Relaxed structures: Cu2AsCl

Hydrostatic pressure was applied to Cu2AsCl. The atoms and the lattice relaxed at each pressure.

Cu2AsCl (P3m1), relaxed in PBEsol+D3(BJ) (Quantum ESPRESSO):
{"group": "P3m1", "cell": {"a": 3.233, "c": 6.922}, "sites": [["As", "1a", 0, 0, 0.4542], ["Cl", "1c", "2/3", "1/3", 0.996], ["Cu", "1b", "1/3", "2/3", 0.2193], ["Cu", "1c", "2/3", "1/3", 0.679]]}

Cu2AsCl (P3m1), relaxed in r2SCAN+D3(BJ) (VASP):
{"group": "P3m1", "cell": {"a": 3.35, "c": 6.873}, "sites": [["As", "1a", 0, 0, 0.4552], ["Cl", "1c", "2/3", "1/3", 0.997], ["Cu", "1b", "1/3", "2/3", 0.2253], ["Cu", "1c", "2/3", "1/3", 0.6711]]}

Cu2AsCl (P3m1), at 1.5 GPa, relaxed in r2SCAN (VASP):
{"group": "P3m1", "cell": {"a": 3.356, "c": 6.871}, "sites": [["As", "1a", 0, 0, 0.4552], ["Cl", "1c", "2/3", "1/3", 0.9971], ["Cu", "1b", "1/3", "2/3", 0.2255], ["Cu", "1c", "2/3", "1/3", 0.6708]]}

Cu2AsCl (P3m1), at 1.5 GPa, relaxed in PBEsol (GPAW):
{"group": "P3m1", "cell": {"a": 3.288, "c": 6.937}, "sites": [["As", "1a", 0, 0, 0.454], ["Cl", "1c", "2/3", "1/3", 0.9973], ["Cu", "1b", "1/3", "2/3", 0.2212], ["Cu", "1c", "2/3", "1/3", 0.6762]]}

Cu2AsCl (P3m1), at 1.5 GPa, relaxed in PBEsol+D3(BJ) (Quantum ESPRESSO):
{"group": "P3m1", "cell": {"a": 3.204, "c": 6.924}, "sites": [["As", "1a", 0, 0, 0.4543], ["Cl", "1c", "2/3", "1/3", 0.9954], ["Cu", "1b", "1/3", "2/3", 0.2186], ["Cu", "1c", "2/3", "1/3", 0.6803]]}

Cu2AsCl (P3m1), at 1.5 GPa, relaxed in r2SCAN+D3(BJ) (VASP):
{"group": "P3m1", "cell": {"a": 3.319, "c": 6.869}, "sites": [["As", "1a", 0, 0, 0.4552], ["Cl", "1c", "2/3", "1/3", 0.9965], ["Cu", "1b", "1/3", "2/3", 0.2245], ["Cu", "1c", "2/3", "1/3", 0.6725]]}

Cu2AsCl (P3m1), at 3 GPa, relaxed in r2SCAN (VASP):
{"group": "P3m1", "cell": {"a": 3.326, "c": 6.867}, "sites": [["As", "1a", 0, 0, 0.4552], ["Cl", "1c", "2/3", "1/3", 0.9967], ["Cu", "1b", "1/3", "2/3", 0.2246], ["Cu", "1c", "2/3", "1/3", 0.6721]]}

Cu2AsCl (P3m1), at 3 GPa, relaxed in PBEsol (GPAW):
{"group": "P3m1", "cell": {"a": 3.258, "c": 6.939}, "sites": [["As", "1a", 0, 0, 0.454], ["Cl", "1c", "2/3", "1/3", 0.9966], ["Cu", "1b", "1/3", "2/3", 0.2205], ["Cu", "1c", "2/3", "1/3", 0.6775]]}

Cu2AsCl (P3m1), at 3 GPa, relaxed in PBEsol+D3(BJ) (Quantum ESPRESSO):
{"group": "P3m1", "cell": {"a": 3.179, "c": 6.927}, "sites": [["As", "1a", 0, 0, 0.4543], ["Cl", "1c", "2/3", "1/3", 0.995], ["Cu", "1b", "1/3", "2/3", 0.2182], ["Cu", "1c", "2/3", "1/3", 0.6811]]}

Cu2AsCl (P3m1), at 3 GPa, relaxed in r2SCAN+D3(BJ) (VASP):
{"group": "P3m1", "cell": {"a": 3.289, "c": 6.868}, "sites": [["As", "1a", 0, 0, 0.4552], ["Cl", "1c", "2/3", "1/3", 0.996], ["Cu", "1b", "1/3", "2/3", 0.2237], ["Cu", "1c", "2/3", "1/3", 0.6737]]}

Cu2AsCl (P3m1), at 4.5 GPa, relaxed in r2SCAN (VASP):
{"group": "P3m1", "cell": {"a": 3.297, "c": 6.866}, "sites": [["As", "1a", 0, 0, 0.4553], ["Cl", "1c", "2/3", "1/3", 0.9962], ["Cu", "1b", "1/3", "2/3", 0.2239], ["Cu", "1c", "2/3", "1/3", 0.6733]]}

Cu2AsCl (P3m1), at 4.5 GPa, relaxed in PBEsol (GPAW):
{"group": "P3m1", "cell": {"a": 3.23, "c": 6.942}, "sites": [["As", "1a", 0, 0, 0.4541], ["Cl", "1c", "2/3", "1/3", 0.996], ["Cu", "1b", "1/3", "2/3", 0.2199], ["Cu", "1c", "2/3", "1/3", 0.6786]]}

Cu2AsCl (P3m1), at 4.5 GPa, relaxed in PBEsol+D3(BJ) (Quantum ESPRESSO):
{"group": "P3m1", "cell": {"a": 3.156, "c": 6.927}, "sites": [["As", "1a", 0, 0, 0.4544], ["Cl", "1c", "2/3", "1/3", 0.9944], ["Cu", "1b", "1/3", "2/3", 0.2177], ["Cu", "1c", "2/3", "1/3", 0.6821]]}

Cu2AsCl (P3m1), at 4.5 GPa, relaxed in r2SCAN+D3(BJ) (VASP):
{"group": "P3m1", "cell": {"a": 3.262, "c": 6.866}, "sites": [["As", "1a", 0, 0, 0.4552], ["Cl", "1c", "2/3", "1/3", 0.9956], ["Cu", "1b", "1/3", "2/3", 0.2229], ["Cu", "1c", "2/3", "1/3", 0.6749]]}
